Relaxed structures: amorphous Fe61B20P19

A learned potential made each cell by melting and quenching, and DFT then relaxed it at 0 K.

A cell of the glass, with its volume free (B19Fe60P19), relaxed in r2SCAN:
98
Lattice="10.0841 0 0 0 10.0841 0 0 0 10.0841" pbc="T T T"
Fe 8.007 2.898 0.024
Fe 4.124 1.709 0.109
Fe 7.797 6.64 0.107
B 1.186 8.301 0.144
B 2.744 3.337 0.179
Fe 2.851 6.94 0.263
B 6.168 7.779 0.477
Fe 5.681 9.827 0.479
B 3.717 4.808 0.634
P 9.011 4.79 0.614
Fe 2.938 9.448 0.757
Fe 8.098 0.142 1.083
P 6.012 2.512 1.066
P 9.141 8.186 1.144
Fe 0.587 9.921 1.318
Fe 1.673 4.821 1.433
P 9.438 1.716 1.483
B 6.299 6.407 1.516
Fe 1.729 1.999 1.617
Fe 7.075 4.511 1.775
Fe 4.599 7.835 1.767
Fe 3.801 3.212 2.081
Fe 1.083 7.615 2.063
Fe 4.255 0.654 2.34
Fe 9.256 6.233 2.327
Fe 7.198 8.13 2.282
Fe 4.862 5.267 2.437
Fe 9.558 3.574 2.547
P 2.939 6.536 2.522
P 6.515 0.108 2.669
B 2.221 0.395 2.98
B 1.557 3.471 3.104
B 0.701 5.074 3.31
B 0.907 9.27 3.318
Fe 2.905 8.585 3.427
Fe 8.196 1.187 3.638
Fe 6.86 6.166 3.631
Fe 0.472 1.54 3.733
P 5.38 7.719 3.79
Fe 6.889 3.373 3.929
Fe 2.746 4.904 3.928
B 8.563 7.274 4.009
Fe 2.841 2.2 4.1
B 3.65 0.25 4.26
Fe 5.505 1.164 4.447
P 4.542 3.662 4.428
Fe 8.851 5.063 4.36
B 8.951 2.899 4.506
Fe 0.638 6.716 4.569
P 9.487 9.524 4.639
Fe 7.213 8.821 4.668
Fe 0.704 3.804 5.03
P 2.881 6.93 4.996
Fe 1.773 10.077 5.151
P 6.781 5.102 5.517
Fe 4.389 8.696 5.466
P 7.323 1.742 5.641
Fe 4.706 5.878 5.646
P 1.849 2.18 6.12
Fe 8.343 6.732 6.076
Fe 9.632 1.51 6.203
Fe 3.751 0.989 6.301
Fe 5.646 3.317 6.42
Fe 8.389 3.807 6.376
B 10.043 5.47 6.421
Fe 0.422 8.424 6.402
Fe 2.174 5.42 6.471
P 6.227 7.718 6.521
Fe 6.005 10.08 6.773
P 2.682 8.914 6.891
Fe 8.396 9.375 6.948
Fe 0.69 3.595 7.45
P 4.268 4.894 7.585
Fe 1.222 0.41 7.668
B 9.778 6.94 7.702
Fe 7.338 1.816 7.779
Fe 6.524 5.67 7.759
Fe 4.101 7.251 7.844
B 0.846 5.631 8.024
P 5.082 1.656 8.101
Fe 3.006 2.721 8.093
B 8.953 2.985 8.242
B 8.111 7.072 8.241
B 7.321 3.798 8.279
Fe 8.939 5.096 8.398
Fe 1.653 7.601 8.355
Fe 6.433 8.239 8.642
Fe 3.96 9.721 8.574
P 7.499 0.062 9.039
Fe 2.557 4.985 8.997
Fe 9.441 8.682 9.046
Fe 9.581 1.191 9.079
Fe 5.474 3.66 9.163
P 1.95 1.198 9.617
Fe 5.127 6.028 9.837
B 4.577 8.141 9.767
Fe 0.555 3.328 9.858
Fe 0.378 6.343 9.95

A cell of the glass, with its volume free (B21Fe62P19), relaxed in r2SCAN:
102
Lattice="10.2085 0 0 0 10.2085 0 0 0 10.2085" pbc="T T T"
Fe 2.664 9.056 0.112
P 8.317 0.016 0.249
B 4.762 9.175 0.244
P 5.098 3.111 0.302
P 2.382 6.827 0.415
Fe 1.336 1.245 0.498
Fe 3.359 4.754 0.483
B 5.736 0.358 0.687
P 6.903 7.36 0.847
Fe 8.666 5.987 0.933
Fe 7.269 1.893 0.991
Fe 5.991 5.295 0.963
P 1.542 3.489 1.134
B 0.962 9.586 1.352
P 7.882 4.027 1.71
B 2.435 0.267 1.889
Fe 9.514 8.187 1.869
Fe 7.018 9.464 1.914
Fe 9.467 0.433 2.074
Fe 3.589 2.305 2.071
Fe 4.937 7.492 2.068
Fe 4.353 9.944 2.099
Fe 0.885 6.298 2.201
B 5.844 1.08 2.307
Fe 10.018 4.167 2.371
Fe 5.953 3.3 2.528
Fe 2.229 8.274 2.503
P 4.423 5.12 2.573
Fe 1.237 1.965 2.794
B 9.148 6.058 3.012
Fe 2.251 4.515 3.082
Fe 7.436 7.293 3.109
B 0.967 9.798 3.097
P 9.4 2.247 3.408
Fe 7.421 1.366 3.575
P 8.392 9.414 3.717
Fe 2.727 0.486 3.961
B 1.74 6.609 4.049
P 4.048 8.728 3.972
Fe 4.83 1.6 4.059
B 2.865 2.667 4.074
Fe 8.275 4.042 4.161
Fe 3.732 6.487 4.163
B 5.633 7.46 4.191
Fe 10.141 7.816 4.231
Fe 6.101 9.495 4.164
Fe 4.406 3.999 4.609
B 8.309 6.111 4.574
Fe 10.194 0.444 4.658
Fe 0.101 5.49 4.732
P 6.45 3.204 4.816
B 1.506 1.949 4.885
Fe 6.268 5.702 4.972
Fe 2.099 8.704 5.079
B 6.304 0.987 5.3
Fe 2.04 4.233 5.486
Fe 7.538 7.958 5.509
B 1.787 0.507 5.903
P 9.648 3.659 5.885
Fe 4.309 10.131 5.938
Fe 8.156 1.884 5.961
B 3.787 5.54 6.004
Fe 3.236 2.034 6.102
Fe 1.948 6.642 6.187
Fe 4.561 7.523 6.255
P 8.76 9.882 6.253
B 3.819 3.933 6.647
Fe 5.574 2.392 6.66
Fe 8.294 5.433 6.683
P 10.003 6.863 6.711
Fe 0.769 2.186 6.76
B 6.642 6.58 6.87
Fe 0.634 9.344 7.006
Fe 6.548 0.032 7.063
Fe 5.416 5.033 7.265
B 2.281 3.458 7.375
P 2.729 8.475 7.482
Fe 0.52 4.816 7.583
B 4.381 1.12 7.803
B 7.282 2.076 7.786
P 6.148 8.14 7.784
Fe 8.609 8.194 7.848
Fe 2.322 0.604 8.081
Fe 9.032 3.003 8.058
Fe 2.966 5.384 8.224
Fe 8.476 0.547 8.358
Fe 4.452 9.399 8.399
Fe 4.014 3.079 8.499
Fe 1.249 7.285 8.605
P 0.239 1.358 8.774
Fe 6.737 3.778 8.86
P 8.771 4.938 9.015
Fe 6.969 6.308 8.971
Fe 5.96 1.361 9.114
Fe 1.614 3.11 9.18
B 4.972 4.966 9.298
Fe 6.628 9.06 9.64
Fe 4.525 7.085 9.657
Fe 0.114 9.493 9.736
P 9.6 7.421 9.794
Fe 0.691 5.323 10.039
Fe 3.737 1.065 10.098

A cell of the glass, with its volume free (B19Fe60P19), relaxed in r2SCAN:
98
Lattice="10.1068 0 0 0 10.1068 0 0 0 10.1068" pbc="T T T"
B 8.762 0.561 0.028
Fe 5.577 3.159 0.022
B 7.313 7.142 0.065
Fe 6.544 0.583 0.182
Fe 2.316 1.117 0.34
B 1.814 3.036 0.277
P 4.486 1.295 0.526
P 4.052 7.063 0.462
Fe 1.885 7.599 0.538
Fe 5.939 5.707 0.792
Fe 8.229 8.854 0.803
Fe 0.446 9.857 0.917
Fe 5.766 8.096 1.373
Fe 7.911 3.975 1.505
Fe 3.412 3.081 1.688
Fe 10.015 5.329 1.872
P 0.077 7.722 1.864
Fe 8.553 1.378 2.035
Fe 0.842 2.445 1.989
P 5.633 3.971 2.08
Fe 7.927 6.769 2.063
B 3.465 7.878 2.13
P 6.77 9.856 2.309
Fe 5.635 1.743 2.382
Fe 3.954 5.658 2.369
P 2.328 0.757 2.513
P 1.852 4.448 2.499
Fe 4.339 9.726 2.679
Fe 1.717 8.777 3.103
B 8.46 5.09 3.229
Fe 8.9 8.943 3.358
Fe 0.387 0.713 3.645
B 3.908 1.565 3.61
Fe 6.414 5.589 3.636
Fe 7.259 3.206 3.752
Fe 9.775 3.575 3.778
P 2.856 7.023 3.813
Fe 5.887 8.024 3.838
Fe 4.446 3.602 3.862
Fe 10.024 6.718 3.853
B 8.73 1.692 4.135
Fe 7.116 0.563 4.299
Fe 2.047 2.584 4.263
B 7.886 7.141 4.267
B 5.541 1.893 4.433
Fe 2.031 5.13 4.533
B 0.486 8.99 4.76
P 3.743 9.739 4.904
Fe 4.468 6.09 4.968
B 7.61 8.754 4.966
B 0.024 2.04 5.181
Fe 8.388 5.249 5.275
Fe 9.271 0.192 5.716
Fe 3.912 1.753 5.77
P 3.589 4.189 5.784
Fe 1.721 0.293 5.887
B 5.958 1.167 5.921
Fe 5.825 3.582 5.912
P 0.562 6.047 5.881
Fe 9.214 7.837 5.937
Fe 2.297 8.044 5.851
Fe 7.917 2.362 6.046
Fe 6.725 6.932 6.095
Fe 0.368 3.788 6.211
Fe 6.977 9.638 6.625
B 9.867 1.873 6.926
P 1.982 2.412 6.923
P 4.51 7.111 6.878
Fe 2.523 5.721 7.032
Fe 4.467 9.393 6.986
P 7.464 4.478 7.139
B 9.154 9.249 7.449
B 2.371 9.328 7.618
Fe 9.374 5.778 7.662
Fe 4.019 3.444 7.844
Fe 5.743 1.535 7.972
Fe 0.686 8.055 8.009
Fe 0.685 0.445 8.205
Fe 8.36 0.935 8.16
Fe 3.21 1.073 8.218
Fe 8.993 3.307 8.18
Fe 7.955 7.826 8.289
Fe 3.092 7.607 8.523
P 5.567 4.774 8.602
Fe 1.445 3.881 8.665
P 6.248 9.273 8.677
Fe 5.619 7.05 8.852
P 1.472 6.059 9.032
B 9.316 9.252 9.172
Fe 7.659 5.265 9.308
B 2.044 9.42 9.405
B 3.35 2.841 9.649
Fe 4.193 9.426 9.644
P 7.673 2.419 9.842
P 9.754 4.551 9.905
Fe 3.49 4.962 9.865
Fe 10.021 2.2 9.995
Fe 9.53 6.949 9.96
